Relaxed crystal structures

Hf2Se5 (R-3m), relaxed in r2SCAN+rVV10:
{"group": "R-3m", "cell": {"a": 3.727, "c": 43.416}, "sites": [["Hf", "6c", 0, 0, 0.4293], ["Se", "3a", 0, 0, 0], ["Se", "6c", 0, 0, 0.0591], ["Se", "6c", 0, 0, 0.2018]]}

Hf2Se5 (P21/m), relaxed in r2SCAN+rVV10:
{"group": "P2_1/m", "cell": {"a": 10.797, "b": 3.737, "c": 9.318, "beta": 114.33}, "sites": [["Hf", "2e", 0.1337, 0.25, 0.2345], ["Hf", "2e", 0.3976, 0.75, 0.0891], ["Se", "2e", 0.1319, 0.75, 0.0199], ["Se", "2e", -0.0014, 0.75, 0.3281], ["Se", "2e", 0.2384, 0.75, 0.4658], ["Se", "2e", 0.4196, 0.25, 0.2966], ["Se", "2e", 0.3447, 0.25, 0.862]]}

Hf2Se5 (Pmm2), relaxed in r2SCAN+rVV10:
{"group": "Pmm2", "cell": {"a": 5.332, "b": 3.729, "c": 9.146}, "sites": [["Hf", "1a", 0, 0, 0.668], ["Hf", "1d", 0.5, 0.5, 0.3561], ["Se", "1b", 0, 0.5, 0.4412], ["Se", "1c", 0.5, 0, 0.5709], ["Se", "1c", 0.5, 0, 0.1669], ["Se", "2f", 0.221, 0.5, 0.8423]]}

Hf2Se5 (P21/m), relaxed in r2SCAN+rVV10:
{"group": "P2_1/m", "cell": {"a": 21.368, "b": 3.737, "c": 9.325, "beta": 113.33}, "sites": [["Hf", "2e", 0.2, 0.25, 0.3865], ["Hf", "2e", 0.3372, 0.75, 0.2537], ["Hf", "2e", 0.0749, 0.75, 0.9253], ["Hf", "2e", 0.444, 0.25, 0.0816], ["Se", "2e", 0.2033, 0.75, 0.1783], ["Se", "2e", 0.1316, 0.75, 0.4786], ["Se", "2e", 0.2511, 0.75, 0.6179], ["Se", "2e", 0.3458, 0.25, 0.4574], ["Se", "2e", 0.3133, 0.25, 0.0283], ["Se", "2e", 0.0658, 0.25, 0.1286], ["Se", "2e", 0.0267, 0.25, 0.6955], ["Se", "2e", 0.1462, 0.25, 0.8363], ["Se", "2e", 0.4682, 0.75, 0.3019], ["Se", "2e", 0.4225, 0.75, 0.8627]]}

Hf2Se5 (Cmcm), relaxed in r2SCAN+rVV10:
{"group": "Cmcm", "cell": {"a": 3.718, "b": 19.447, "c": 10.386}, "sites": [["Hf", "4a", 0, 0, 0], ["Hf", "4c", 0, 0.6343, 0.25], ["Se", "4c", 0, 0.0302, 0.25], ["Se", "8f", 0, 0.5955, 0.9768], ["Se", "8f", 0, 0.2159, 0.1364]]}

Hf2Se5 (C2/m), relaxed in r2SCAN+rVV10:
{"group": "C2/m", "cell": {"a": 19.705, "b": 3.733, "c": 10.786, "beta": 115.61}, "sites": [["Hf", "4i", 0.3618, 0, 0.1385], ["Hf", "4i", 0.7928, 0, 0.3996], ["Se", "4i", 0.7592, 0, 0.132], ["Se", "4i", 0.9083, 0, 0.0068], ["Se", "4i", 0.9719, 0, 0.2497], ["Se", "4i", 0.3918, 0, 0.426], ["Se", "4i", 0.1842, 0, 0.3413]]}

Hf2Se5 (P21/m), relaxed in r2SCAN+rVV10:
{"group": "P2_1/m", "cell": {"a": 32.016, "b": 3.738, "c": 9.321, "beta": 113.15}, "sites": [["Hf", "2e", 0.2243, 0.25, 0.5423], ["Hf", "2e", 0.3159, 0.75, 0.4099], ["Hf", "2e", 0.1414, 0.75, 0.0817], ["Hf", "2e", 0.3874, 0.25, 0.2376], ["Hf", "2e", 0.0402, 0.25, 0.2264], ["Hf", "2e", 0.4626, 0.75, 0.0784], ["Se", "2e", 0.2267, 0.75, 0.3345], ["Se", "2e", 0.1786, 0.75, 0.6344], ["Se", "2e", 0.2583, 0.75, 0.7732], ["Se", "2e", 0.3217, 0.25, 0.6136], ["Se", "2e", 0.3002, 0.25, 0.1843], ["Se", "2e", 0.1349, 0.25, 0.2843], ["Se", "2e", 0.1098, 0.25, 0.8519], ["Se", "2e", 0.1893, 0.25, 0.9935], ["Se", "2e", 0.4032, 0.75, 0.4576], ["Se", "2e", 0.3735, 0.75, 0.0185], ["Se", "2e", 0.0475, 0.75, 0.0272], ["Se", "2e", 0.0732, 0.75, 0.458], ["Se", "2e", 0.9939, 0.75, 0.3179], ["Se", "2e", 0.4485, 0.25, 0.8599], ["Se", "2e", 0.4763, 0.25, 0.296]]}

Hf2Se5 (P21/m), relaxed in r2SCAN:
{"group": "P2_1/m", "cell": {"a": 10.894, "b": 3.757, "c": 9.552, "beta": 113.58}, "sites": [["Hf", "2e", 0.1316, 0.25, 0.2272], ["Hf", "2e", 0.3956, 0.75, 0.0849], ["Se", "2e", 0.1314, 0.75, 0.0186], ["Se", "2e", 0.999, 0.75, 0.3222], ["Se", "2e", 0.2347, 0.75, 0.451], ["Se", "2e", 0.4142, 0.25, 0.2854], ["Se", "2e", 0.3484, 0.25, 0.8654]]}
